Relaxed structures: amorphous SiO2/HfO2 with an oxide layer of 75% B and 25% V

Each slab has the added oxide between SiO2 below and HfO2 above. Learned potentials melted, quenched and relaxed it. DFT then relaxed only its middle, for up to 12 steps.

A slab (B6Hf24O110Si24V2), relaxed in r2SCAN:
166
Lattice="10.5 0 0 0 10.5 0 0 0 29" pbc="T T F"
O 2.121 7.28 5.243
O 0.8 4.905 5.259
O 3.674 9.359 5.548
O 0.813 2.128 5.605
O 10.127 7.461 5.614
O 4.831 1.484 5.653
O 3.021 3.514 5.72
Si 0.868 6.426 5.827
O 6.137 9.443 5.884
Si 1.425 3.586 6.008
O 0.05 10.174 6.017
Si 4.831 10.38 6.127
Si 3.241 7.932 6.215
Si 4.372 2.923 6.408
O 5.405 4.219 6.393
O 4.287 6.705 6.399
O 6.742 6.724 6.636
Si 9.913 8.779 6.568
Si 0.687 0.964 6.754
O 8.355 8.876 6.798
Si 6.857 8.357 6.88
Si 5.452 5.758 7.006
O 1.055 6.288 7.446
O 2.126 0.716 7.497
O 1.073 3.748 7.583
O 2.691 8.242 7.733
O 4.603 10.493 7.719
O 10.264 1.556 7.978
O 4.023 2.496 7.951
O 0.096 8.623 8.03
Si 3.498 0.993 8.35
Si 1.317 7.613 8.336
O 6.269 8.581 8.366
O 5.309 5.519 8.613
Si 0.381 2.865 8.737
O 9.765 3.807 9.378
O 1.603 2.489 9.749
O 3.071 0.2 9.767
O 3.329 4.476 9.796
O 1.204 7.2 9.865
Si 4.509 5.548 10.008
Si 6.51 8.948 10.029
O 5.814 10.433 10.228
O 8.162 5.661 10.415
O 3.69 6.866 10.487
O 6.087 7.442 10.46
Si 2.794 3.203 10.594
Si 9.131 4.398 10.726
O 4.09 2.237 10.824
Si 2.249 7.247 11.085
O 8.161 3.226 11.245
O 5.608 5.124 11.155
Si 6.837 6.199 11.195
Si 5.085 0.974 11.298
O 7.683 9.047 11.302
Si 2.732 10.289 11.324
O 2.275 8.77 11.596
O 10.34 4.794 11.739
O 2.034 3.829 11.896
B 1.185 4.921 11.94
O 1.602 0.757 11.958
O 4.121 0 12.145
O 6.158 1.744 12.175
O 1.725 6.172 12.181
Si 7.537 2.471 12.502
O 7.317 6.738 12.629
Si 7.697 8.336 12.827
O 8.518 1.277 12.95
B 1.485 1.63 13.007
O 0.228 2.084 13.296
B 9.647 1.367 13.673
O 7.381 3.576 13.669
O 9.133 8.286 13.659
O 2.558 1.965 13.763
O 6.627 8.913 13.889
B 2.908 2.963 14.642
O 2.214 4.144 14.762
O 9.625 0.751 14.886
O 1.514 9.808 15.049
Si 9.277 7.681 15.192
O 4.547 9.747 15.215
Si 7.369 3.315 15.264
O 10.388 6.5 15.268
O 4.009 2.702 15.382
O 6.79 1.857 15.523
O 8.88 3.608 15.79
O 7.831 7.329 15.823
Hf 6.152 8.436 15.777
V 0.145 10.324 15.912
O 6.471 4.434 15.98
Hf 1.392 5.42 15.966
Hf 4.962 1.117 16.058
O 5.207 6.406 16.26
O 2.712 7.03 16.286
O 9.783 8.852 16.262
Hf 2.98 9.169 16.324
B 5.664 5.185 16.684
B 9.416 4.163 16.906
O 6.542 10.007 16.944
O 0.27 4.207 17.078
O 3.315 0.463 17.182
O 0.657 0.743 17.181
O 4.584 8.3 17.502
V 3.79 6.419 17.688
O 2.475 5.168 17.776
O 5.484 1.924 17.87
O 5.072 4.884 17.915
O 1.795 9.037 17.947
O 8.639 4.658 17.958
O 8.801 1.725 18.154
Hf 7.115 0.837 18.398
Hf 1.963 0.619 18.868
O 3.23 2.268 19.242
O 3.495 7.083 19.242
O 6.825 7.365 19.171
O 10.221 7.192 19.262
O 0.644 2.18 19.353
Hf 5.07 3.24 19.427
Hf 1.762 3.793 19.446
Hf 8.442 6.292 19.384
Hf 8.859 3.143 19.523
Hf 5.269 8.643 19.482
Hf 1.339 8.19 19.626
O 6.948 2.304 19.829
O 3.494 9.84 19.933
O 6.679 10.008 19.855
O 10.41 4.617 20.001
O 7.322 4.748 20.035
O 0.505 9.947 19.954
O 3.599 4.564 20.065
O 1.792 3.388 21.6
O 5.289 3.39 21.601
O 8.791 3.385 21.604
O 1.791 8.636 21.616
O 5.29 8.638 21.616
O 8.79 8.634 21.614
O 1.792 0.662 21.803
O 5.294 0.663 21.805
O 8.792 0.657 21.808
O 1.791 5.915 21.8
O 5.297 5.914 21.805
O 8.794 5.912 21.801
Hf 0.042 4.8 22.085
Hf 3.543 4.802 22.085
Hf 7.044 4.8 22.089
Hf 0.043 10.048 22.099
Hf 3.542 10.05 22.099
Hf 7.041 10.048 22.101
Hf 1.793 2.139 23.185
Hf 5.293 2.138 23.186
Hf 8.793 2.134 23.187
Hf 1.793 7.381 23.195
Hf 5.294 7.383 23.197
Hf 8.794 7.38 23.195
O 0.043 0.99 23.617
O 3.543 0.991 23.616
O 7.043 0.989 23.621
O 0.045 3.429 23.556
O 3.539 3.43 23.556
O 7.038 3.427 23.558
O 0.042 6.234 23.616
O 3.542 6.235 23.615
O 7.048 6.234 23.619
O 0.043 8.676 23.571
O 3.541 8.676 23.571
O 7.038 8.674 23.572

A slab (B6Hf24O110Si24V2), relaxed in r2SCAN:
166
Lattice="10.5 0 0 0 10.5 0 0 0 29" pbc="T T F"
O 8.537 1.519 5.279
O 7.627 9.33 5.315
O 7.318 6.586 5.381
O 9.685 7.836 5.511
O 0.241 3.421 5.621
O 8.149 4.062 5.554
O 1.026 5.926 5.785
Si 9.214 2.897 5.938
O 5.529 4.662 5.926
Si 8.112 7.9 5.945
Si 7.677 0.293 6.009
Si 7.079 5.138 6.115
O 2.837 4.144 6.173
O 6.146 0.677 6.443
Si 1.261 4.443 6.423
Si 0.442 7.311 6.364
O 1.574 8.473 6.629
Si 4.309 4.074 6.851
O 4.557 2.524 7.164
O 8.451 0.153 7.427
O 9.367 2.627 7.536
O 7.882 7.853 7.566
O 7.405 5.312 7.707
Si 5.653 1.527 7.762
O 10.353 6.924 7.814
O 3.285 7.091 7.927
O 0.984 4.418 8.042
Si 2.449 8.462 8.013
Si 8.473 1.536 8.296
O 4.376 4.827 8.286
O 7.002 2.208 8.365
O 3.362 9.729 8.361
Si 7.291 6.694 8.555
O 5.745 7.101 8.703
Si 4.351 6.326 8.862
O 5.18 0.729 9.034
O 1.445 8.36 9.279
Si 0.299 7.229 9.393
Si 1.185 4.337 9.646
Si 3.93 10.457 9.641
O 8.908 1.528 9.879
O 7.861 6.159 9.93
O 0.932 5.886 10.081
O 2.593 3.63 10.168
O 2.822 0.964 10.274
O 0.059 3.454 10.361
O 9.697 7.897 10.373
O 4.007 6.39 10.454
O 4.553 9.323 10.582
Si 9.263 2.716 10.944
Si 3.191 2.368 11.023
O 7.288 8.755 11.071
O 8.115 3.856 11.229
O 4.802 2.158 11.271
Si 7.568 5.377 11.33
Si 8.637 7.955 11.6
Si 5.801 9.179 11.603
O 6.004 5.368 11.739
Si 4.75 6.41 11.914
O 8.349 6.465 12.249
O 5.872 0.169 12.27
B 5.379 1.454 12.318
O 9.618 2.053 12.386
O 5.316 7.86 12.427
O 2.583 2.418 12.512
O 9.206 8.793 12.858
O 3.683 5.934 13.033
O 5.511 2.121 13.486
O 10.18 4.181 13.834
Si 10.026 2.533 13.878
O 1.031 6.215 13.888
B 0.841 4.88 14.012
Si 2.361 2.652 14.083
O 0.96 1.891 14.396
O 2.015 4.216 14.358
Si 8.997 8.567 14.449
V 2.751 6.434 14.499
O 2.98 7.984 14.59
B 5.029 2.392 14.706
O 9.093 7.044 14.899
O 7.481 9.173 14.872
O 8.971 2.09 14.992
O 3.667 2.339 15.002
O 6.433 6.039 15.206
O 9.972 9.569 15.257
O 5.204 0.084 15.375
O 5.969 2.875 15.58
O 4.066 5.702 15.674
B 5.367 6.083 15.99
V 6.319 9.709 16.096
Hf 9.172 0.561 16.229
Hf 8.235 5.86 16.193
O 1.803 6.212 16.448
B 6.109 3.574 16.719
O 10.104 5.332 16.945
B 0.557 6.318 16.999
O 7.407 0.208 17.151
O 7.268 4.144 17.162
O 5.48 8.746 17.265
O 5.425 6.293 17.361
O 7.955 7.324 17.421
O 5.042 3.735 17.609
O 10.28 0.777 17.716
O 2.47 0.683 17.752
O 2.345 3.876 17.784
Hf 3.424 5.654 17.805
O 0.276 7.425 17.837
O 5.016 0.749 18.173
O 3.187 7.669 18.19
Hf 3.709 9.629 18.195
Hf 3.583 2.314 18.31
Hf 5.978 7.408 19.07
Hf 8.961 7.459 19.15
Hf 6.62 0.375 19.317
Hf 0.946 0.689 19.301
O 7.295 2.235 19.337
Hf 0.92 4.02 19.375
Hf 6.406 4.026 19.358
O 7.48 8.937 19.422
O 2.134 5.734 19.452
O 7.399 6 19.53
Hf 1.49 7.67 19.487
O 2.258 9.544 19.636
O 2.157 2.317 19.718
O 4.818 5.745 19.688
O 10.206 2.425 19.806
O 10.12 5.863 19.845
O 10.218 9.047 19.783
O 4.958 9.242 19.774
O 4.793 2.692 19.858
O 0.848 0.566 21.446
O 6.093 0.575 21.422
O 0.848 4.059 21.445
O 6.096 4.064 21.424
O 0.847 7.564 21.447
O 6.094 7.568 21.426
O 3.565 0.567 21.626
O 8.821 0.564 21.63
O 3.567 4.066 21.628
O 8.821 4.061 21.632
O 3.564 7.568 21.624
O 8.821 7.565 21.635
Hf 4.684 2.317 21.907
Hf 9.939 2.313 21.927
Hf 4.683 5.817 21.907
Hf 9.936 5.812 21.929
Hf 4.682 9.319 21.905
Hf 9.937 9.315 21.929
Hf 2.103 0.565 23.027
Hf 7.344 0.566 23.011
Hf 2.103 4.063 23.026
Hf 7.344 4.062 23.013
Hf 2.103 7.565 23.027
Hf 7.344 7.565 23.014
O 0.808 2.317 23.404
O 3.252 2.314 23.444
O 6.052 2.321 23.383
O 8.494 2.312 23.445
O 0.806 5.814 23.404
O 3.25 5.817 23.442
O 6.051 5.819 23.381
O 8.49 5.812 23.445
O 0.807 9.316 23.404
O 3.251 9.315 23.443
O 6.052 9.324 23.376
O 8.492 9.316 23.447

A slab (B6Hf24O110Si24V2), relaxed in r2SCAN:
166
Lattice="10.5 0 0 0 10.5 0 0 0 29" pbc="T T F"
O 0.289 7.352 5.252
O 8.168 8.371 5.251
O 7.539 0.433 5.411
O 5.524 9.154 5.382
O 8.546 5.795 5.46
O 2.95 8.216 5.457
O 7.878 3.098 5.786
Si 9.219 7.242 5.785
Si 7.068 9.426 5.853
O 3.415 0.221 6.113
Si 4.06 9.236 6.112
O 9.895 1.526 6.179
O 10.325 4.081 6.157
Si 1.636 7.568 6.179
Si 8.265 1.59 6.288
O 1.94 2.366 6.306
Si 8.732 4.411 6.279
Si 0.412 2.685 6.722
O 2.099 6.208 6.952
Si 2.875 1.327 7.157
O 9.375 7.399 7.403
O 1.203 8.597 7.369
O 7.112 9.356 7.484
O 4.313 8.902 7.663
O 4.19 2.051 7.803
O 8.316 4.594 7.823
O 7.849 1.303 7.867
O 9.588 9.929 8.116
Si 10.303 8.498 8.166
O 1.874 0.763 8.347
O 0.317 2.795 8.351
O 5.764 4.244 8.352
O 3.12 4.274 8.377
Si 2.657 5.803 8.426
Si 8.041 10.284 8.452
Si 4.426 3.384 8.705
O 3.954 6.67 8.882
Si 7.209 4.644 8.983
Si 4.055 8.251 9.087
Si 0.998 1.708 9.341
O 1.605 6.142 9.619
O 7.062 6.108 9.699
O 0.034 8.147 9.73
O 2.655 8.626 9.816
O 5.316 8.637 9.946
O 7.515 10.108 9.978
O 4.66 2.958 10.237
O 7.748 3.64 10.151
Si 1.455 7.629 10.295
O 0.21 0.721 10.406
O 1.841 2.397 10.595
Si 6.396 9.327 10.898
Si 6.815 6.466 11.274
Si 1.257 1.217 11.615
O 7.139 8.028 11.595
O 5.271 6.157 11.669
Si 4.84 2.966 11.836
Si 7.742 3.79 11.764
O 1.527 7.591 11.909
O 5.57 10.337 11.856
O 2.384 0.157 12.027
O 7.728 5.391 12.121
O 6.403 3.062 12.297
B 4.301 5.579 12.433
Si 4.002 0.044 12.525
O 4.169 1.709 12.506
O 9.026 3.083 12.454
O 4.091 4.25 12.479
O 3.852 8.859 12.679
O 0.367 1.648 12.9
Si 2.747 7.759 12.967
B 9.575 2.022 13.107
O 3.448 6.332 13.188
O 8.842 1.3 14.034
O 3.939 0.212 14.314
O 2.046 8.088 14.426
O 6.612 0.393 14.887
Si 8.052 1.01 15.374
V 5.023 0.583 15.514
O 10.237 8.197 15.916
O 9.904 2.783 15.966
V 1.455 7.865 16.003
O 7.593 2.552 16.119
B 8.735 3.437 16.218
O 5.213 2.134 16.406
O 8.581 0.152 16.593
O 8.567 4.693 16.56
O 1.609 6.313 16.622
O 1.286 1.587 16.802
O 4.763 9.981 16.752
B 0.451 2.632 16.868
B 6.348 2.579 17.148
B 9.53 8.3 17.083
O 2.062 9.049 17.091
O 8.489 7.542 17.421
O 0.475 3.571 17.917
O 6.247 3.778 17.919
O 10.066 9.148 18.095
O 6.739 1.525 18.219
Hf 1.386 0.175 18.255
Hf 8.395 5.662 18.268
O 3.285 3.975 18.371
O 6.517 6.416 18.494
O 3.31 6.536 18.516
O 3.232 0.986 18.59
Hf 1.62 5.28 18.564
O 6.732 9.439 18.564
Hf 8.448 0.039 18.664
Hf 5.082 0.129 18.673
O 10.139 1.176 18.689
O 10.306 6.244 18.657
Hf 4.885 5.236 18.82
O 8.527 3.897 19.546
O 1.493 9.102 19.782
Hf 3.177 2.629 19.907
Hf 6.782 2.806 19.927
Hf 10.308 2.766 19.902
Hf 6.741 7.924 19.904
Hf 10.22 7.89 19.915
O 4.695 9.117 19.884
Hf 3.118 7.896 19.985
O 1.465 3.937 20.185
O 8.587 9.118 20.167
O 1.478 1.407 20.336
O 5.085 1.403 20.326
O 5.042 3.914 20.281
O 8.396 6.628 20.328
O 8.29 1.393 20.366
O 1.504 6.589 20.396
O 4.967 6.625 20.436
O 3.215 2.527 22.033
O 6.712 2.524 22.031
O 10.215 2.522 22.031
O 3.207 7.776 22.027
O 6.714 7.773 22.029
O 10.217 7.773 22.029
O 3.215 0.001 22.224
O 3.213 5.249 22.222
O 6.715 5.247 22.223
O 10.214 5.244 22.218
O 6.714 10.497 22.221
O 10.214 10.497 22.22
Hf 1.465 1.117 22.514
Hf 4.965 1.118 22.515
Hf 8.465 1.115 22.513
Hf 1.463 6.367 22.511
Hf 4.964 6.365 22.51
Hf 8.466 6.364 22.511
Hf 3.213 3.782 23.615
Hf 6.714 3.78 23.614
Hf 10.214 3.78 23.613
Hf 3.212 9.03 23.611
Hf 6.713 9.03 23.611
Hf 10.214 9.029 23.612
O 1.464 2.489 23.986
O 4.965 2.49 23.988
O 8.463 2.488 23.983
O 1.462 4.931 24.04
O 4.963 4.932 24.04
O 8.465 4.931 24.041
O 1.463 7.738 23.985
O 4.96 7.74 23.978
O 8.466 7.738 23.981
O 1.463 10.181 24.041
O 4.964 10.18 24.04
O 8.463 10.179 24.04

A slab (B6Hf24O110Si24V2), relaxed in r2SCAN:
166
Lattice="10.5 0 0 0 10.5 0 0 0 29" pbc="T T F"
O 8.62 4.161 5.221
O 5.714 4.137 5.414
O 0.747 5.16 5.379
O 2.702 7.331 5.507
O 5.277 7.773 5.693
O 3.892 2.138 5.841
O 7.341 6.293 5.83
Si 7.195 4.681 5.892
Si 10.064 4.243 6.041
O 3.81 9.864 6.018
O 3.202 4.806 6.13
Si 2.022 5.938 6.096
Si 4.367 3.67 6.264
Si 3.845 8.242 6.261
O 0.061 2.708 6.39
Si 6.628 7.547 6.547
O 7.486 8.92 6.479
O 9.301 0.423 6.66
Si 3.911 0.792 6.799
Si 8.727 9.537 7.31
O 7.202 4.192 7.429
O 9.757 8.275 7.393
Si 9.943 1.676 7.514
O 9.688 4.899 7.492
O 1.394 6.51 7.479
O 2.667 0.768 7.81
O 5.21 1.019 7.795
O 4.679 3.568 7.853
O 3.847 7.892 7.865
O 6.277 7.185 8.114
Si 0.535 7.675 8.199
Si 8.517 4.153 8.349
O 1.433 8.998 8.443
O 8.979 2.593 8.466
O 0.371 0.977 8.646
Si 1.675 0.043 8.847
Si 5.148 2.332 8.782
O 8.257 10.079 8.761
Si 4.896 7.31 8.972
O 6.54 2.606 9.572
O 8.236 5.036 9.633
O 0.021 7.054 9.596
O 4.324 5.942 9.668
O 4.038 2.217 9.953
O 4.997 8.386 10.173
O 2.29 0.038 10.326
Si 8.408 9.989 10.391
O 1.909 5.742 10.877
O 7.86 8.526 10.878
O 9.953 9.938 10.914
Si 0.492 6.503 11.039
O 7.736 0.825 11.069
Si 7.036 2.298 11.103
Si 3.508 5.67 11.069
Si 8.374 5.077 11.228
Si 4.171 2.615 11.518
O 9.914 5.417 11.598
O 7.938 3.554 11.667
O 3.859 4.207 11.693
B 7.204 7.675 11.721
O 7.463 6.316 11.78
Si 4.708 8.28 11.779
Si 2.679 0.123 11.885
O 5.682 2.265 12.008
O 0.6 7.785 12.021
O 3.914 6.888 12.069
O 3.884 9.586 12.233
O 3.119 1.641 12.278
Si 0.094 9.308 12.278
O 6.163 8.176 12.479
O 1.366 10.209 12.731
O 9.468 9.333 13.416
O 1.084 5.267 14.096
B 1.608 4.157 14.369
O 2.13 3.067 14.725
B 9.238 9.308 14.764
O 4.713 1.589 15.044
O 7.031 2.101 15.067
O 1.206 7.79 15.245
O 8.473 8.26 15.216
B 6.004 1.22 15.32
O 8.591 3.731 15.463
O 9.721 10.26 15.597
B 8.681 5.033 15.767
V 1.149 6.322 15.811
O 6.285 0.046 15.927
B 7.982 2.578 15.904
O 7.607 5.893 15.876
O 9.949 5.485 16.131
O 2.71 5.674 16.119
Hf 3.228 2.122 16.19
Si 7.842 7.438 16.436
O 1.704 1.15 17.11
O 8.426 2.001 17.101
O 6.018 3.794 17.249
O 6.593 8.102 17.19
Hf 9.979 0.067 17.509
O 3.631 3.386 17.614
O 4.398 0.978 17.688
O 8.895 7.199 17.685
O 1.08 6.571 17.756
Hf 6.156 10.1 17.812
O 1.017 9.292 17.916
O 1.03 4.043 18.019
O 4.363 8.965 18.059
O 8.235 9.862 18.137
Hf 2.771 5.253 18.168
O 4.767 5.866 18.151
O 8.118 4.443 18.331
Hf 2.798 10.268 18.32
V 6.292 4.905 18.389
Hf 9.922 5.346 18.37
O 6.453 1.439 19.12
O 10.005 1.453 19.064
Hf 8.222 2.513 19.138
Hf 4.531 2.422 19.278
Hf 4.844 7.54 19.431
Hf 8.179 8.096 19.416
Hf 1.146 2.643 19.459
O 6.712 6.557 19.451
O 2.88 6.738 19.549
Hf 1.041 7.891 19.473
O 2.784 1.357 19.634
O 6.034 3.906 19.821
O 6.327 9.087 19.845
O 9.894 3.82 19.912
O 2.888 3.933 19.889
O 9.937 6.608 19.856
O 9.902 9.151 19.945
O 2.636 9.216 19.98
O 1.091 2.722 21.536
O 4.59 2.728 21.533
O 8.098 2.722 21.535
O 1.095 7.971 21.544
O 4.593 7.976 21.541
O 8.102 7.971 21.544
O 1.09 -0.001 21.739
O 4.592 0.001 21.733
O 1.093 5.25 21.736
O 4.594 5.254 21.729
O 8.095 5.251 21.733
O 8.095 10.498 21.738
Hf 2.844 4.139 22.017
Hf 6.343 4.141 22.016
Hf 9.844 4.137 22.021
Hf 2.841 9.388 22.026
Hf 6.342 9.389 22.025
Hf 9.844 9.386 22.03
Hf 1.091 1.477 23.124
Hf 4.591 1.477 23.118
Hf 8.092 1.475 23.122
Hf 1.094 6.723 23.128
Hf 4.596 6.724 23.123
Hf 8.097 6.721 23.127
O 2.842 0.331 23.548
O 6.34 0.331 23.546
O 2.841 2.772 23.492
O 6.34 2.771 23.488
O 9.842 2.771 23.497
O 2.847 5.577 23.545
O 6.344 5.578 23.544
O 9.843 5.576 23.549
O 2.842 8.02 23.5
O 6.345 8.02 23.497
O 9.847 8.018 23.506
O 9.84 0.329 23.552

A slab (B6Hf24O110Si24V2), relaxed in r2SCAN:
166
Lattice="10.5 0 0 0 10.5 0 0 0 29" pbc="T T F"
O 6.755 5.609 5.262
O 3.919 6.022 5.253
O 9.316 6.219 5.27
O 10.026 8.776 5.269
O 8.464 3.611 5.437
O 1.366 6.71 5.435
O 8.96 0.891 5.651
Si 8.218 5.173 5.836
Si 10.4 7.28 5.837
O 2.693 2.35 5.949
Si 5.292 5.45 5.936
O 5.055 3.831 6.003
O 0.951 0.298 6.117
Si 9.948 10.167 6.119
Si 2.692 6.386 6.287
Si 8.991 2.382 6.356
O 4.995 1.237 6.644
Si 4.161 2.634 6.621
O 0.071 2.704 6.628
Si 1.38 1.749 6.715
O 3.12 7.67 7.181
O 5.401 6.365 7.303
O 5.299 9.043 7.255
O 2.547 5.173 7.38
O 8.339 5.241 7.455
O 10.437 7.407 7.468
O 9.418 9.768 7.617
O 8.08 2.36 7.71
Si 5.199 0.071 7.77
Si 4.609 7.704 7.838
O 3.86 3.095 8.143
O 1.715 1.569 8.278
O 6.625 0.3 8.478
Si 9.597 8.398 8.467
O 3.906 0.121 8.748
Si 3.162 4.442 8.708
O 8.208 7.57 8.736
Si 8.342 5.941 8.896
Si 7.555 1.533 8.967
Si 2.696 0.922 9.439
O 4.47 7.688 9.463
O 4.365 5.148 9.563
O 9.712 5.625 9.695
O 8.687 0.834 9.85
O 1.961 4.273 9.782
O 7.108 5.334 9.8
O 6.954 2.732 9.86
O 10.224 8.588 9.926
O 1.837 10.31 10.242
Si 4.315 6.465 10.53
O 3.315 1.883 10.631
Si 7.169 4.035 10.805
Si 2.029 4.821 11.321
Si 9.642 5.532 11.32
O 2.902 6.209 11.324
Si 8.904 0.673 11.434
Si 9.8 8.497 11.5
O 8.546 4.387 11.638
O 10.451 1.001 11.661
O 5.422 6.642 11.716
Si 1.185 10.469 11.712
O 8.643 9.6 11.82
O 0.571 5.146 11.899
O 9.288 7.021 11.901
O 6.154 3.562 12.006
O 5.816 0.804 12.099
O 5.552 8.961 12.111
Si 3.038 2.106 12.243
O 0.662 9.021 12.245
O 8.102 1.743 12.3
O 2.56 3.65 12.3
B 5.793 7.684 12.532
O 2.191 0.775 12.662
Si 6.58 2.136 12.699
B 5.398 10.165 12.729
O 4.042 2.055 13.527
O 6.429 7.447 13.739
O 4.765 10.246 13.938
O 6.681 2.357 14.278
B 4.159 0.993 14.441
O 2.985 0.432 15.234
B 6.148 2.177 15.505
V 6.139 7.745 15.478
O 5.006 1.367 15.607
O 4.505 7.975 15.607
B 2.035 10.348 16.035
O 6.581 9.302 16.231
O 0.743 10.496 16.249
O 6.592 6.501 16.509
Hf 4.587 9.925 16.479
O 6.663 2.715 16.597
B 1.9 4.868 16.62
O 1.94 3.604 16.669
O 1.812 6.107 16.833
O 2.663 9.523 17.043
O 5.119 0.553 18.13
O 0.206 7.739 18.242
Hf 0.892 9.83 18.247
O 7.889 4.655 18.343
O 5.144 8.413 18.251
O 5.348 4.546 18.367
O 0.083 4.785 18.383
O 9.375 9.822 18.361
O 7.664 1.097 18.517
Hf 6.812 2.958 18.538
O 7.735 7.962 18.462
O 0.501 1.295 18.622
Hf 6.684 6.248 18.606
Hf 6.897 9.763 18.646
Hf 1.335 3.124 18.696
V 1.153 6.373 18.775
O 2.485 7.332 19.25
O 2.392 4.906 19.262
O 3.113 2.553 19.423
O 2.887 9.97 19.666
Hf 9.271 0.924 19.847
Hf 4.193 0.938 19.888
Hf 4.177 4.405 19.901
Hf 9.252 4.621 19.942
Hf 9.249 8.181 19.877
Hf 4.098 8.273 19.898
O 8.314 2.836 20.046
O 8.124 6.324 20.203
O 5.204 6.364 20.223
O 5.508 2.739 20.287
O 0.325 3.09 20.421
O 0.246 6.356 20.351
O 0.233 9.731 20.38
O 5.492 9.833 20.388
O 8.047 9.78 20.402
O 4.325 1.083 22.022
O 9.575 1.089 22.019
O 4.329 4.584 22.022
O 9.578 4.59 22.021
O 4.331 8.089 22.025
O 9.582 8.082 22.022
O 1.6 1.083 22.215
O 6.849 1.085 22.218
O 1.604 4.584 22.217
O 6.853 4.585 22.216
O 1.609 8.083 22.216
O 6.856 8.082 22.218
Hf 0.486 2.834 22.503
Hf 5.735 2.835 22.506
Hf 0.488 6.335 22.506
Hf 5.739 6.334 22.506
Hf 0.488 9.832 22.502
Hf 5.737 9.833 22.507
Hf 3.071 1.082 23.604
Hf 8.32 1.084 23.604
Hf 3.071 4.581 23.606
Hf 8.323 4.584 23.605
Hf 3.075 8.083 23.607
Hf 8.325 8.083 23.606
O 1.922 2.832 24.032
O 4.362 2.833 23.974
O 7.173 2.836 24.033
O 9.613 2.837 23.972
O 1.925 6.334 24.035
O 4.366 6.331 23.975
O 7.176 6.333 24.035
O 9.617 6.334 23.977
O 1.924 9.832 24.031
O 4.366 9.835 23.98
O 7.175 9.832 24.032
O 9.615 9.836 23.97

A slab (B6Hf24O110Si24V2), relaxed in r2SCAN:
166
Lattice="10.5 0 0 0 10.5 0 0 0 29" pbc="T T F"
O 10.116 6.56 5.348
O 10.09 9.16 5.278
O 9.346 1.275 5.362
O 9.196 4.045 5.494
O 2.081 8.043 5.588
Si 0.441 7.893 5.859
O 7.469 5.895 6.028
Si 9.087 5.543 6.139
Si 9.2 10.285 6.054
O 4.703 9.292 6.178
O 7.614 9.796 6.15
O 5.853 1.203 6.344
Si 9.341 2.633 6.283
O 4.55 5.86 6.335
Si 3.198 8.731 6.66
Si 6.062 10.117 6.689
O 5.995 3.833 6.805
Si 6.083 5.442 6.801
O 0.166 2.857 7.185
Si 6.465 2.39 7.287
O 8.076 2.392 7.263
O 2.293 9.936 7.254
Si 3.392 6.002 7.536
O 0.282 7.858 7.501
O 10.027 10.475 7.459
O 1.754 5.787 7.602
O 9.614 5.577 7.716
O 3.493 7.612 7.812
O 6.267 6.156 8.244
Si 1.002 10.329 8.154
Si 0.398 6.431 8.311
O 6.15 9.936 8.306
O 3.85 4.76 8.506
O 1.461 1.271 8.735
Si 0.568 2.601 8.727
O 6.029 2.026 8.805
O 1.591 3.693 9.319
Si 6.457 0.593 9.438
O 0.937 9.426 9.536
O 9.77 2.615 9.691
Si 3.142 3.865 9.703
Si 6.12 6.625 9.765
O 8.003 0.69 9.896
O 0.492 6.23 9.897
O 3.829 2.477 10.152
O 4.937 7.669 10.188
O 7.555 7.191 10.269
O 3.19 10.484 10.308
O 5.762 5.266 10.579
Si 8.754 1.875 10.709
O 5.603 0.543 10.771
Si 1.908 9.667 10.821
Si 4.101 1.117 11.019
O 3.261 4.748 11.057
B 0.087 6.034 11.205
O 7.723 2.956 11.372
O 2.54 8.255 11.38
Si 4.144 7.947 11.604
Si 8.195 6.976 11.744
O 9.805 7.041 11.729
Si 4.65 5.134 11.756
O 9.617 1.165 11.869
O 0.367 4.914 11.948
O 1.195 0.075 11.975
B 0.454 1.22 12.159
O 7.829 5.485 12.231
Si 7.236 4.026 12.482
O 4.371 6.557 12.477
O 4.806 9.101 12.467
O 3.937 1.186 12.604
O 0.992 2.394 12.624
O 5.518 4.068 12.696
O 7.576 8.087 12.728
Si 0.833 3.928 13.178
O 2.382 4.431 13.498
O 7.536 3.65 14.002
Hf 4.591 10.312 13.99
Si 7.424 8.262 14.329
O 5.859 1.387 14.508
O 10.497 3.956 14.575
O 8.745 0.499 14.712
B 2.888 4.689 14.711
O 8.946 8.602 14.829
O 6.553 9.597 14.766
B 9.503 9.827 14.801
O 2.862 0.503 14.909
O 4.227 5.064 14.938
O 6.701 6.973 14.949
O 0.351 9.966 14.864
Hf 5.813 3.389 14.959
O 4.038 8.543 15.039
V 7.29 0.682 15.658
Hf 4.881 7.033 15.741
V 1.514 0.348 15.827
O 2.167 4.544 15.851
O 4.075 2.62 16.026
O 7.257 2.387 16.165
O 0.959 1.867 16.324
Hf 0.213 3.747 16.597
O 5.863 4.37 16.884
O 7.889 0.104 17.13
O 5.107 0.628 17.054
B 4.415 1.79 17.057
O 1.903 9.92 17.213
Hf 3.604 4.232 17.379
O 9.129 4.94 17.373
O 3.799 6.256 17.375
O 5.743 7.869 17.494
O 8.228 7.706 17.651
Hf 7.555 3.638 17.867
O 9.339 2.417 17.961
O 1.609 4.286 18.052
B 6.985 7.814 18.139
O 4.139 2.367 18.313
O 0.62 7.608 18.649
Hf 8.66 0.824 19.001
O 6.944 2.115 19.03
Hf 8.79 6.296 19.035
Hf 1.704 9.296 19.058
Hf 5.304 0.752 19.151
Hf 1.693 6.028 19.153
Hf 4.802 6.825 19.188
O 7.307 4.928 19.419
O 3.663 5.061 19.51
O 6.824 7.444 19.467
O 3.104 7.721 19.457
O 10.413 10.241 19.516
O 6.959 10.184 19.593
O 3.548 10.255 19.579
O 10.418 5.257 19.689
O 1.721 0.998 21.227
O 5.232 0.993 21.232
O 8.732 0.997 21.229
O 1.716 6.245 21.224
O 5.231 6.242 21.226
O 8.72 6.248 21.227
O 1.721 3.722 21.418
O 5.224 3.716 21.416
O 8.722 3.721 21.42
O 1.726 8.972 21.414
O 5.229 8.969 21.419
O 8.727 8.97 21.424
Hf 3.473 4.835 21.705
Hf 6.973 4.839 21.71
Hf 10.47 4.84 21.708
Hf 3.477 10.088 21.711
Hf 6.98 10.088 21.713
Hf 10.477 10.092 21.711
Hf 1.722 2.255 22.809
Hf 5.225 2.255 22.811
Hf 8.724 2.254 22.81
Hf 1.723 7.505 22.804
Hf 5.226 7.502 22.808
Hf 8.726 7.502 22.812
O 3.474 0.963 23.178
O 6.981 0.964 23.182
O 10.477 0.964 23.185
O 3.473 3.404 23.235
O 6.97 3.405 23.239
O 10.472 3.406 23.237
O 3.474 6.213 23.17
O 6.975 6.213 23.183
O 10.471 6.214 23.18
O 3.474 8.652 23.236
O 6.974 8.654 23.241
O 10.48 8.655 23.237
